Relaxed point defects in ZnSiCu2S4 (I-42m)

Each is one defect in a periodic cell, named by the atoms that it adds and removes. Nearby atoms may have rearranged, and its site needn't be the most stable one. Unless it was free, the lattice is the bulk crystal's, which may come from another functional.

Cu in place of one Si atom (Cu13S24Si5Zn6, charge -2, atomic moments summing to 0.9 μB), relaxed in r2SCAN:
48
Lattice="2.6125 -7.8376 -5.2414 2.6125 7.8376 -5.2414 7.8376 -2.6125 5.2414" pbc="T T T"
Zn 5.213 0 -10.417
Cu 5.262 -2.633 -7.871
Cu 5.179 2.615 -7.871
S 6.469 -1.233 -6.648
S 3.961 1.23 -6.628
S 3.987 -4.009 -6.529
Zn 7.758 -2.533 -5.345
Zn 2.696 2.542 -5.317
Si 5.22 -5.205 -5.249
Zn 2.637 -2.56 -5.162
Cu 5.228 0.002 -5.21
Si 10.42 0.01 -5.247
Si 5.233 5.201 -5.231
Zn 7.805 2.561 -5.146
S 6.45 -3.989 -3.974
S 9.192 -1.219 -3.996
S 4.019 3.976 -3.953
S 4.018 -6.422 -3.947
S 11.648 -4.023 -3.917
S 3.924 -1.281 -3.865
S 6.525 1.263 -3.856
Cu 5.249 -7.877 -2.658
Cu 7.829 -5.222 -2.633
Cu 5.186 -2.636 -2.613
Cu 10.415 -2.571 -2.648
Cu 2.575 -0.039 -2.595
Cu 7.878 0.024 -2.599
Cu 5.268 2.615 -2.616
Cu 10.447 2.614 -2.619
S 9.055 -9.056 -1.265
S 6.613 -6.616 -1.302
S 3.822 -3.863 -1.253
S 9.045 -3.83 -1.292
S 6.636 -1.411 -1.31
S 3.809 1.411 -1.307
S 6.629 3.845 -1.257
S 1.361 -1.409 -1.225
S 9.082 1.403 -1.241
Zn 5.233 0.005 -0.071
Si 7.857 -2.6 -0.006
Si 7.845 2.619 0.005
S 3.88 -1.395 1.249
S 9.032 -6.613 1.261
S 6.641 -3.812 1.279
S 9.072 -1.38 1.281
S 6.607 1.386 1.267
Cu 5.24 -2.618 2.629
Cu 7.832 -0.011 2.612

Zn in place of one S atom (Cu12S23Si6Zn7, charge -2), relaxed in r2SCAN:
48
Lattice="2.6125 -7.8376 -5.2414 2.6125 7.8376 -5.2414 7.8376 -2.6125 5.2414" pbc="T T T"
Cu 5.203 -2.557 -7.944
Cu 7.485 0.563 -7.192
Cu 5.752 2.284 -7.167
S 4.021 -3.947 -6.619
S 6.387 -1.267 -6.472
S 3.908 1.203 -6.465
Zn 2.631 -2.663 -5.256
Zn 7.925 -2.575 -5.264
Si 5.214 -5.192 -5.232
Zn 12.987 -2.636 -5.213
Si 5.167 -0.019 -5.23
S 11.545 -4.067 -4.017
S 6.556 -3.91 -4.014
S 9.29 -1.175 -4.002
S 6.423 1.214 -3.982
S 3.973 4.075 -4.027
Zn 3.866 -6.528 -3.928
S 3.952 -1.212 -3.935
Cu 7.887 -5.189 -2.716
Cu 5.268 -2.602 -2.71
Cu 10.426 -2.618 -2.653
Cu 7.834 -0.01 -2.669
Cu 5.219 2.664 -2.729
Cu 2.555 0.029 -2.608
S 9.015 -9.15 -1.415
S 1.225 -1.39 -1.42
S 9.036 1.41 -1.364
S 3.834 1.472 -1.402
S 6.614 3.848 -1.383
S 6.865 -6.612 -1.261
S 9.056 -3.827 -1.28
S 6.604 -1.38 -1.314
S 3.797 -3.561 -1.248
Zn 5.1 -5.326 -0.293
Zn 5.094 0.012 -0.083
Si 7.769 2.585 -0.077
Si 8.017 -7.879 -0.028
Si 7.79 -2.624 -0.029
Si 2.493 -2.414 -0.045
Zn 10.377 0.043 -0.002
S 6.523 -3.878 1.167
S 6.561 1.337 1.182
S 9.274 -6.783 1.324
S 8.995 -1.39 1.263
S 3.603 -1.152 1.299
Cu 7.862 -5.318 2.387
Cu 5.094 -2.53 2.385
Cu 7.8 0.028 2.62

Zn in place of one S atom (Cu12S23Si6Zn7, charge -4), loosely relaxed in r2SCAN:
48
Lattice="2.6125 -7.8376 -5.2414 2.6125 7.8376 -5.2414 7.8376 -2.6125 5.2414" pbc="T T T"
Zn 5.445 0.126 -10.104
Cu 5.19 -2.632 -7.913
Cu 8.176 -0.506 -7.61
Cu 5.131 2.396 -7.425
S 4.025 -4.012 -6.537
S 6.53 -1.419 -6.54
S 3.367 1.461 -6.425
Si 5.318 0.421 -5.872
Zn 7.954 -2.556 -5.26
Zn 2.768 -2.593 -5.159
Si 5.183 -5.297 -5.077
S 4.084 -1.073 -4.122
S 6.466 1.305 -4.077
S 6.576 -3.907 -3.999
S 9.251 -1.132 -3.975
S 4.015 4.069 -4.012
S 11.564 -4.024 -3.929
Zn 4.227 -6.58 -3.32
Cu 5.207 -2.537 -2.809
Cu 7.817 -5.231 -2.661
Cu 2.67 -0.049 -2.7
Cu 7.796 0.083 -2.689
Cu 5.232 2.618 -2.717
Cu 10.312 -2.65 -2.631
S 3.787 -3.691 -1.392
S 6.651 -1.411 -1.351
S 3.829 1.444 -1.355
S 6.755 -6.736 -1.324
S 1.321 -1.337 -1.317
S 8.981 1.486 -1.3
S 6.607 3.831 -1.316
S 9.119 -9.184 -1.198
S 9.02 -3.903 -1.229
Zn 5.092 -5.368 -0.379
Zn 5.208 0.038 -0.164
Si 2.577 -2.528 -0.094
Si 8.005 -7.854 0.032
Si 7.799 -2.644 0.002
Si 7.768 2.647 0.002
Zn 10.132 0.191 0.21
S 6.566 -3.94 1.174
S 3.948 -1.424 1.175
S 6.57 1.34 1.237
S 9.263 -6.723 1.379
S 8.906 -1.433 1.395
Cu 7.907 -5.261 2.518
Cu 5.284 -2.646 2.605
Cu 7.744 0.036 2.73

Zn in place of one S atom (Cu12S23Si6Zn7, charge -1, atomic moments summing to 0.6 μB), relaxed in r2SCAN:
48
Lattice="2.6125 -7.8376 -5.2414 2.6125 7.8376 -5.2414 7.8376 -2.6125 5.2414" pbc="T T T"
Cu 5.221 -2.532 -7.981
Cu 5.648 2.233 -7.251
Cu 7.433 0.495 -7.237
S 4.019 -3.919 -6.672
S 6.367 -1.29 -6.456
S 3.876 1.161 -6.435
Si 5.23 -5.192 -5.379
Zn 2.626 -2.665 -5.264
Zn 7.894 -2.595 -5.241
Si 5.153 -0.046 -5.208
Zn 3.947 -6.47 -3.97
S 6.5 -3.971 -4.04
S 11.567 -4.021 -4.011
S 9.255 -1.178 -3.98
S 6.427 1.198 -3.986
S 3.993 4.07 -4.024
S 3.948 -1.247 -3.92
Cu 7.857 -5.2 -2.712
Cu 5.267 -2.638 -2.706
Cu 5.274 2.694 -2.749
Cu 10.393 -2.632 -2.641
Cu 2.575 0.037 -2.634
Cu 7.824 -0.002 -2.636
S 3.882 1.474 -1.464
S 9.027 -9.072 -1.367
S 1.307 -1.369 -1.372
S 6.625 3.882 -1.369
S 6.763 -6.591 -1.268
S 9.031 -3.851 -1.282
S 3.819 -3.678 -1.273
S 6.589 -1.395 -1.318
S 9.047 1.421 -1.349
Zn 5.135 -5.285 -0.16
Zn 5.125 0.032 -0.089
Si 7.785 2.614 -0.081
Si 7.937 -7.843 0.002
Si 7.791 -2.621 -0.029
Si 2.558 -2.471 -0.031
Zn 10.376 0.046 0.016
Zn 10.346 5.185 -0.03
S 6.553 -3.851 1.227
S 6.575 1.375 1.185
S 9.23 -6.757 1.323
S 8.991 -1.391 1.268
S 3.652 -1.176 1.282
Cu 5.133 -2.501 2.437
Cu 7.881 -5.284 2.458
Cu 7.802 0.042 2.596

Zn in place of one S atom (Cu12S23Si6Zn7, charge -3, atomic moments summing to 0.5 μB), loosely relaxed in r2SCAN:
48
Lattice="2.6125 -7.8376 -5.2414 2.6125 7.8376 -5.2414 7.8376 -2.6125 5.2414" pbc="T T T"
Zn 5.3 0.018 -10.093
Cu 5.108 -2.711 -7.939
Cu 8.009 -0.395 -7.562
Cu 5.023 2.685 -7.621
S 4.003 -4.043 -6.475
S 6.243 -1.369 -6.497
Si 5.978 0.797 -6.462
S 3.758 1.158 -6.495
Zn 7.906 -2.497 -5.346
Zn 2.793 -2.539 -5.108
Si 5.237 -5.213 -5.025
S 6.476 1.279 -4.254
S 11.518 -4.111 -3.968
S 6.603 -3.855 -3.985
S 9.246 -1.182 -3.991
S 3.98 3.996 -3.986
S 3.985 -1.146 -3.898
Zn 4.103 -6.539 -3.521
Cu 7.739 0.037 -2.781
Cu 5.205 2.495 -2.768
Cu 7.829 -5.215 -2.658
Cu 10.333 -2.677 -2.668
Cu 5.208 -2.571 -2.722
Cu 2.574 -0.084 -2.559
Cu 10.463 2.556 -2.609
Cu 7.841 5.206 -2.567
S 6.564 3.749 -1.358
S 6.722 -6.669 -1.279
S 3.836 -3.734 -1.269
S 6.621 -1.393 -1.313
S 3.781 1.434 -1.297
S 8.973 1.352 -1.328
S 9.089 -9.137 -1.214
S 9.029 -3.869 -1.233
S 1.291 -1.402 -1.21
Zn 5.132 -0.002 -0.102
Si 7.945 -7.842 0.018
Zn 5.333 -5.128 -0.012
Si 2.575 -2.585 -0.012
Si 7.86 -2.573 -0.006
Zn 10.384 -0.006 0.021
Si 7.741 2.547 -0.032
S 9.13 -6.612 1.304
S 6.67 -3.798 1.308
S 3.87 -1.435 1.28
S 9.021 -1.385 1.346
S 6.547 1.302 1.251
Cu 7.795 -0.004 2.691

Zn in place of one S atom (Cu12S23Si6Zn7, charge -5, atomic moments summing to 0.5 μB), relaxed in r2SCAN:
48
Lattice="2.6125 -7.8376 -5.2414 2.6125 7.8376 -5.2414 7.8376 -2.6125 5.2414" pbc="T T T"
Zn 5.295 0.065 -10.196
Cu 5.257 -2.586 -7.815
Cu 8.037 -0.202 -7.639
Cu 5.049 2.83 -7.606
S 4.058 -3.988 -6.498
S 6.792 -1.611 -6.454
S 3.623 1.578 -6.439
Zn 6.928 1.693 -6.428
Si 5.051 -0.183 -5.696
Zn 2.72 -2.606 -5.193
Zn 8.09 -2.766 -5.123
Si 5.202 -5.272 -4.995
S 6.359 1.13 -4.22
S 4.052 4.101 -3.962
S 11.595 -4.081 -3.929
S 6.599 -3.952 -3.854
S 3.979 -1.214 -3.909
S 9.32 -1.171 -3.946
Zn 3.951 -6.503 -3.546
Cu 7.789 0.092 -2.802
Cu 5.276 2.521 -2.819
Cu 7.944 -5.207 -2.557
Cu 10.506 -2.565 -2.572
Cu 5.317 -2.529 -2.644
Cu 2.641 0.038 -2.566
S 6.664 3.768 -1.35
S 9.081 -9.144 -1.256
S 1.312 -1.332 -1.277
S 6.715 -1.317 -1.298
S 3.882 1.497 -1.321
S 9.009 1.459 -1.346
S 6.81 -6.636 -1.242
S 9.114 -3.774 -1.22
S 3.856 -3.623 -1.247
Zn 5.191 0.046 -0.096
Si 7.951 -7.846 0.002
Si 2.601 -2.497 -0.036
Si 7.816 2.597 -0.024
Si 7.857 -2.57 0.055
Zn 10.283 0.243 0.122
S 6.614 -3.817 1.171
S 9.12 -6.57 1.285
S 3.892 -1.33 1.257
S 6.609 1.355 1.261
S 9.035 -1.328 1.368
Cu 7.835 -5.156 2.544
Cu 5.272 -2.626 2.552
Cu 7.812 0.04 2.739

Zn in place of one Si atom (Cu12S24Si5Zn7, charge -2), loosely relaxed in r2SCAN:
48
Lattice="2.6125 -7.8376 -5.2414 2.6125 7.8376 -5.2414 7.8376 -2.6125 5.2414" pbc="T T T"
Zn 5.218 -0.002 -10.427
Cu 5.229 -2.649 -7.876
S 6.504 -1.293 -6.638
S 3.917 1.292 -6.632
S 3.984 -4.019 -6.53
Zn 7.787 -2.575 -5.325
Zn 2.664 2.587 -5.302
Si 5.218 -5.213 -5.245
Zn 2.629 -2.578 -5.183
Zn 5.214 0.004 -5.234
Si 10.418 0.006 -5.245
Zn 7.814 2.579 -5.163
Si 5.235 5.201 -5.234
S 6.454 -4.009 -3.965
S 9.195 -1.218 -3.994
S 4.019 3.985 -3.964
S 4.013 -6.429 -3.944
S 11.656 -4.014 -3.919
S 3.912 -1.307 -3.855
S 6.53 1.292 -3.85
Cu 5.247 -7.869 -2.654
Cu 2.589 -5.201 -2.634
Cu 7.835 -5.233 -2.625
Cu 5.212 -2.643 -2.609
Cu 10.41 -2.591 -2.645
Cu 2.579 -0.025 -2.593
Cu 7.872 0.016 -2.595
Cu 5.248 2.627 -2.598
S 9.052 -9.057 -1.266
S 6.609 -6.619 -1.301
S 3.834 -3.857 -1.261
S 9.046 -3.829 -1.293
S 6.642 -1.413 -1.31
S 3.812 1.409 -1.3
S 9.07 1.414 -1.251
S 6.637 3.843 -1.26
S 1.37 -1.405 -1.236
Zn 5.24 0.004 -0.066
Si 7.858 -2.601 -0.001
Si 7.848 2.627 0.006
S 3.879 -1.394 1.246
S 9.031 -6.608 1.256
S 6.642 -3.813 1.283
S 9.068 -1.378 1.284
S 6.614 1.389 1.268
Cu 7.84 -5.225 2.624
Cu 5.236 -2.615 2.625
Cu 7.822 -0.015 2.614

Zn in place of one Si atom (Cu12S24Si5Zn7, charge -1, atomic moments summing to 0.9 μB), loosely relaxed in r2SCAN:
48
Lattice="2.6125 -7.8376 -5.2414 2.6125 7.8376 -5.2414 7.8376 -2.6125 5.2414" pbc="T T T"
Zn 5.222 0.006 -10.43
Cu 5.252 -2.641 -7.881
S 6.508 -1.291 -6.63
S 3.916 1.295 -6.633
S 3.991 -4.015 -6.532
Zn 7.792 -2.583 -5.316
Si 10.424 0.012 -5.251
Zn 2.646 2.585 -5.308
Si 5.219 -5.208 -5.239
Zn 2.621 -2.588 -5.188
Zn 5.204 0.004 -5.229
Zn 7.834 2.602 -5.173
Si 5.241 5.21 -5.232
S 6.45 -3.996 -3.959
S 9.193 -1.217 -3.985
S 4.013 3.973 -3.96
S 4.017 -6.427 -3.942
S 11.658 -4.023 -3.924
S 3.903 -1.306 -3.857
S 6.535 1.306 -3.859
Cu 5.241 -7.869 -2.652
Cu 10.426 -2.59 -2.658
Cu 2.59 -5.209 -2.637
Cu 7.831 -5.226 -2.627
Cu 5.201 -2.635 -2.609
Cu 2.574 -0.021 -2.59
Cu 7.864 0.02 -2.619
Cu 5.249 2.631 -2.616
S 9.051 -9.061 -1.264
S 6.604 -6.617 -1.298
S 3.823 -3.859 -1.259
S 9.053 -3.831 -1.296
S 6.643 -1.414 -1.309
S 3.815 1.408 -1.293
S 9.062 1.416 -1.259
S 6.641 3.837 -1.26
S 1.367 -1.415 -1.232
Zn 5.242 -0.004 -0.055
Si 7.861 -2.607 -0.003
Si 7.835 2.609 0.014
S 9.032 -6.612 1.26
S 6.646 -3.808 1.29
S 3.875 -1.393 1.257
S 9.074 -1.381 1.28
S 6.606 1.378 1.282
Cu 7.841 -5.228 2.621
Cu 5.237 -2.616 2.625
Cu 7.834 -0.022 2.616

Si in place of one S atom (Cu12S23Si7Zn6, charge -2), relaxed in r2SCAN:
48
Lattice="2.6125 -7.8376 -5.2414 2.6125 7.8376 -5.2414 7.8376 -2.6125 5.2414" pbc="T T T"
Cu 5.229 -2.569 -7.893
Cu 5.164 2.642 -7.835
S 4.041 -3.972 -6.58
S 6.459 -1.226 -6.507
S 3.965 1.22 -6.485
Zn 2.656 -2.666 -5.266
Si 5.23 -0.005 -5.255
Zn 2.721 -7.713 -5.177
Si 5.145 -5.292 -5.162
Zn 7.847 -2.608 -5.218
Zn 2.607 2.612 -5.195
S 6.497 -3.976 -3.982
S 11.656 -4.008 -4.009
S 4.013 -1.219 -3.963
S 9.259 -1.203 -3.967
S 6.468 1.229 -3.989
S 4.016 4.037 -3.973
Si 3.968 -6.479 -3.731
Cu 5.231 2.613 -2.67
Cu 5.293 -7.888 -2.639
Cu 7.832 -5.216 -2.629
Cu 5.245 -2.639 -2.649
Cu 10.465 -2.629 -2.639
Cu 2.627 -0.004 -2.6
Cu 7.837 -0.01 -2.638
Cu 10.403 2.599 -2.618
Cu 7.859 5.179 -2.621
S 9.025 -9.046 -1.32
S 6.643 -6.645 -1.301
S 3.807 -3.807 -1.303
S 9.066 -3.831 -1.282
S 1.386 -1.427 -1.325
S 6.614 -1.395 -1.292
S 3.847 1.432 -1.336
S 9.038 1.375 -1.273
S 6.618 3.817 -1.3
Zn 5.22 -5.233 -0.104
Si 7.875 -7.814 -0.012
Si 2.625 -2.577 -0.024
Si 7.838 -2.61 -0.013
Zn 5.152 0.029 -0.034
Si 7.818 2.608 0.008
S 6.614 -3.847 1.24
S 9.044 -6.578 1.293
S 3.881 -1.43 1.286
S 9.033 -1.405 1.309
S 6.595 1.375 1.264
Cu 7.836 0.026 2.643

Si in place of one Cu atom (Cu11S24Si7Zn6, charge +3), loosely relaxed in r2SCAN:
48
Lattice="2.6125 -7.8376 -5.2414 2.6125 7.8376 -5.2414 7.8376 -2.6125 5.2414" pbc="T T T"
Si 5.223 2.614 -7.855
Cu 5.206 -2.642 -7.845
Cu 7.863 -0.027 -7.835
S 4.049 1.27 -6.624
S 3.967 -4.019 -6.521
S 6.457 -1.242 -6.541
Si 5.264 -5.122 -5.251
Zn 2.717 -2.502 -5.296
Si 10.435 -0.121 -5.269
Zn 7.859 -2.638 -5.241
Si 5.347 -0.009 -5.22
Zn 7.961 2.53 -5.194
Si 5.116 5.263 -5.197
S 4.024 -1.124 -3.97
S 3.979 3.974 -3.954
S 6.465 -3.992 -3.918
S 11.644 -4.046 -3.925
S 9.207 -1.217 -3.934
S 6.461 1.273 -3.949
S 3.96 -6.406 -3.841
Cu 5.2 -2.613 -2.666
Cu 7.883 -5.224 -2.628
Cu 10.441 -2.602 -2.641
Cu 2.602 0.032 -2.615
Cu 7.79 -0.008 -2.602
Cu 5.189 2.593 -2.581
Cu 7.847 5.191 -2.621
S 3.785 -3.87 -1.378
S 9.088 -9.082 -1.303
S 6.705 -6.645 -1.283
S 9.075 -3.827 -1.292
S 1.382 -1.354 -1.286
S 6.581 -1.425 -1.302
S 9.014 1.423 -1.33
S 6.598 3.829 -1.297
S 3.776 1.396 -1.233
Si 7.842 -2.602 -0.021
Zn 5.23 -0.001 0
Zn 10.323 0.107 0.019
Si 7.798 2.61 -0.008
Zn 10.33 5.131 -0.015
S 6.641 -3.841 1.274
S 3.831 -1.434 1.267
S 9.074 -1.392 1.262
S 6.61 1.375 1.276
S 9.133 -6.651 1.372
Cu 7.862 -5.214 2.634
Cu 7.84 -0.017 2.58

Si in place of one Cu atom (Cu11S24Si7Zn6, charge +2, atomic moments summing to 0.6 μB), relaxed in r2SCAN:
48
Lattice="2.6125 -7.8376 -5.2414 2.6125 7.8376 -5.2414 7.8376 -2.6125 5.2414" pbc="T T T"
Cu 7.813 -0.029 -7.864
Si 5.072 2.568 -7.917
Cu 5.234 -2.607 -7.845
S 4.005 -4.02 -6.553
S 6.455 -1.23 -6.495
S 3.99 1.157 -6.394
Zn 2.717 -2.493 -5.352
Si 5.286 -5.147 -5.275
Zn 7.895 -2.604 -5.228
Zn 7.893 2.533 -5.222
Si 5.137 5.24 -5.229
Si 5.3 -0.052 -5.137
S 4.014 -6.397 -3.924
S 6.49 -3.997 -3.948
S 11.67 -4.014 -3.928
S 4.026 -1.241 -3.902
S 9.266 -1.179 -3.937
S 6.476 1.23 -3.907
S 4 3.991 -3.936
Cu 7.877 -5.235 -2.632
Cu 5.218 -2.697 -2.614
Cu 10.484 -2.572 -2.621
Cu 2.622 -0.003 -2.613
Cu 7.834 -0.025 -2.577
Cu 5.234 2.612 -2.594
S 3.755 -3.906 -1.365
S 9.067 -9.05 -1.301
S 6.637 -6.633 -1.331
S 9.06 -3.803 -1.326
S 1.367 -1.371 -1.292
S 6.588 -1.43 -1.3
S 3.819 1.396 -1.279
S 9.052 1.402 -1.289
S 6.629 3.839 -1.286
Si 7.827 -7.857 -0.046
Si 7.832 -2.616 -0.018
Zn 5.235 -0.001 -0.01
Si 7.832 2.619 0.002
Zn 10.375 5.19 -0.006
Zn 10.35 0.055 0.083
S 9.062 -6.47 1.192
S 3.815 -1.42 1.25
S 6.59 -3.832 1.257
S 9.05 -1.429 1.298
S 6.626 1.38 1.271
Cu 7.817 -5.203 2.617
Cu 5.219 -2.61 2.614
Cu 7.839 -0.013 2.591

Si in place of one Zn atom (Cu12S24Si7Zn5, charge +2), relaxed in r2SCAN:
48
Lattice="2.6125 -7.8376 -5.2414 2.6125 7.8376 -5.2414 7.8376 -2.6125 5.2414" pbc="T T T"
Cu 5.226 -2.572 -7.852
Cu 7.791 -0.038 -7.854
Cu 5.196 2.579 -7.858
S 3.977 -3.999 -6.556
S 6.429 -1.227 -6.476
S 4.006 1.214 -6.499
Si 5.224 -5.213 -5.318
Zn 7.799 -2.642 -5.196
Si 5.216 0.01 -5.201
Si 10.433 0.008 -5.175
Si 5.235 5.223 -5.164
S 3.904 -6.536 -4.004
S 11.774 -3.893 -4.002
S 6.38 -4.073 -3.929
S 3.984 -1.213 -3.928
S 9.234 -1.24 -3.938
S 6.458 1.238 -3.947
S 3.984 4.021 -3.932
Cu 7.837 -5.248 -2.63
Cu 5.208 -2.621 -2.623
Cu 10.484 -2.604 -2.614
Cu 2.571 0.006 -2.614
Cu 7.842 0.003 -2.628
Cu 5.224 2.612 -2.626
S 6.651 -6.682 -1.311
S 3.764 -3.792 -1.299
S 9.056 -3.835 -1.328
S 6.616 -1.393 -1.322
S 3.828 1.381 -1.302
S 9.077 1.406 -1.307
S 6.609 3.853 -1.291
S 9.159 -9.151 -1.233
S 1.292 -1.298 -1.234
Si 7.841 2.616 -0.075
Zn 5.214 -5.233 -0.029
Zn 10.448 -5.183 -0.007
Si 7.842 -2.603 -0.047
Si 0.007 0.002 0
Zn 5.274 0.013 -0.018
Zn 10.447 -0.002 0.003
S 6.617 -3.832 1.227
S 9.071 -6.603 1.296
S 3.858 -1.367 1.305
S 9.054 -1.399 1.259
S 6.678 1.436 1.286
Cu 7.82 -5.185 2.597
Cu 5.267 -2.635 2.617
Cu 7.846 -0.036 2.6

Si in place of one Zn atom (Cu12S24Si7Zn5, charge +1, atomic moments summing to 0.6 μB), relaxed in r2SCAN:
48
Lattice="2.6125 -7.8376 -5.2414 2.6125 7.8376 -5.2414 7.8376 -2.6125 5.2414" pbc="T T T"
Cu 5.232 -2.567 -7.885
Cu 7.773 -0.021 -7.904
Cu 5.198 2.555 -7.89
S 3.992 -3.996 -6.567
S 6.429 -1.214 -6.501
S 3.997 1.212 -6.5
Si 5.203 -5.23 -5.305
Zn 7.811 -2.617 -5.222
Si 5.221 0.008 -5.21
Si 10.356 0.086 -5.204
Zn 2.614 2.607 -5.212
Zn 7.832 2.611 -5.221
Si 5.305 5.143 -5.192
S 3.879 -6.55 -4.071
S 6.392 -4.055 -3.961
S 11.795 -3.873 -4.046
S 3.997 -1.227 -3.942
S 9.207 -1.21 -3.942
S 6.448 1.214 -3.922
S 4.017 3.99 -3.924
Cu 10.49 -2.6 -2.651
Cu 7.83 -5.221 -2.621
Cu 5.222 -2.627 -2.619
Cu 2.591 -0.025 -2.602
Cu 7.834 -0.004 -2.584
Cu 5.23 2.596 -2.591
S 6.554 -6.595 -1.316
S 3.845 -3.889 -1.302
S 9.063 -3.816 -1.311
S 6.608 -1.403 -1.278
S 3.824 1.371 -1.285
S 9.073 1.403 -1.278
S 6.622 3.849 -1.283
S 8.989 -8.974 -1.239
S 1.461 -1.464 -1.229
Zn 10.439 -5.209 -0.005
Si 7.843 -2.609 -0.005
Zn 5.257 0.009 0.022
Si 7.863 2.643 -0.039
S 9.048 -6.593 1.297
S 6.634 -3.827 1.293
S 3.863 -1.399 1.309
S 9.053 -1.4 1.305
S 6.667 1.455 1.292
Cu 7.854 -5.199 2.649
Cu 7.813 -0.018 2.618
Cu 5.264 -2.603 2.653
Si 7.838 -2.608 4.999

Zn in place of one Cu atom (Cu23S48Si12Zn13, charge +1), relaxed in r2SCAN:
96
Lattice="-7.8376 -7.8376 -5.2414 7.8376 -7.8376 -5.2414 5.2251 -5.2251 10.4828" pbc="T T T"
S 1.417 -14.313 -9.213
Zn 0.01 -13.059 -7.861
S 1.256 -11.651 -6.504
Si 0.032 -15.692 -5.221
Zn 2.666 -13.095 -5.205
Si 5.225 -10.455 -5.245
Si -0.032 -10.433 -5.221
Zn -2.617 -7.825 -5.231
S 4.009 -16.89 -3.957
S -1.225 -11.677 -3.952
S -4.003 -9.231 -3.953
S 1.215 -9.246 -3.954
S -1.215 -6.445 -3.957
S 3.995 -6.445 -3.959
S 1.221 -14.45 -3.945
S 4.007 -11.663 -3.946
S 6.444 -9.24 -3.949
Cu 2.618 -15.679 -2.62
Cu 0 -13.061 -2.613
Cu 5.231 -13.063 -2.623
Cu -2.613 -10.451 -2.614
Cu 2.614 -10.452 -2.61
Cu 7.841 -10.46 -2.616
Cu -5.212 -7.858 -2.6
Cu 0.002 -7.838 -2.625
Cu 5.208 -7.843 -2.643
Cu -2.602 -5.228 -2.621
Cu 2.606 -5.228 -2.618
S 3.839 -19.509 -1.292
S 1.405 -17.07 -1.281
S 3.827 -14.276 -1.293
S 1.395 -11.844 -1.284
S 6.619 -11.845 -1.284
S -1.388 -9.057 -1.288
S 3.837 -9.054 -1.286
S 9.059 -9.065 -1.282
S -3.82 -6.622 -1.291
S 1.396 -6.623 -1.288
S 6.59 -6.636 -1.27
S -1.393 -3.829 -1.288
S 3.822 -3.825 -1.292
Zn 5.251 -15.626 -0.041
Si -2.608 -13.061 0.001
Si 2.612 -13.058 0.005
Si 7.848 -13.056 -0.002
Zn -5.202 -10.461 0.004
Zn 0.001 -10.45 0.001
Zn 5.223 -10.457 -0.001
Si -2.599 -7.841 0.002
Si 2.611 -7.839 0.002
Zn 0.001 -5.228 -0.004
Zn 5.169 -5.2 0.025
Si 2.605 -2.608 0.006
Zn -0.023 -0.045 -0.028
S 3.818 -17.037 1.267
S 1.394 -14.285 1.286
S 6.621 -14.274 1.288
S -1.389 -11.845 1.286
S 3.831 -11.846 1.292
S 9.061 -11.839 1.288
S 1.392 -9.055 1.286
S 6.621 -9.045 1.281
S -1.39 -6.618 1.286
S 3.832 -6.625 1.293
S 1.394 -3.832 1.286
Cu 2.606 -15.66 2.634
Cu 7.852 -15.667 2.601
Cu 0.002 -13.065 2.617
Cu 5.229 -13.059 2.623
Cu 10.451 -13.068 2.618
Cu -2.611 -10.452 2.607
Cu 2.609 -10.451 2.617
Cu 7.84 -10.444 2.616
Cu 0.002 -7.836 2.62
Cu 5.226 -7.842 2.628
Cu 2.612 -5.226 2.618
S -1.216 -14.455 3.948
S -1.225 -9.232 3.947
S 9.23 -14.457 3.954
S 4.006 -14.449 3.955
S 1.208 -11.664 3.956
S 6.446 -11.663 3.952
S 4.004 -9.236 3.952
S 1.221 -6.445 3.956
S 6.444 -6.446 3.954
S 4.01 -4.013 3.951
Zn 7.818 -13.072 5.228
Si 10.434 -10.481 5.224
Si 0.021 -10.417 5.225
Si 5.226 -10.446 5.241
Zn 2.632 -7.826 5.234
Zn 7.828 -7.838 5.245
S 1.23 -9.23 6.528
S 6.445 -9.233 6.529
S 4.012 -6.439 6.53
Cu 5.226 -7.838 7.857
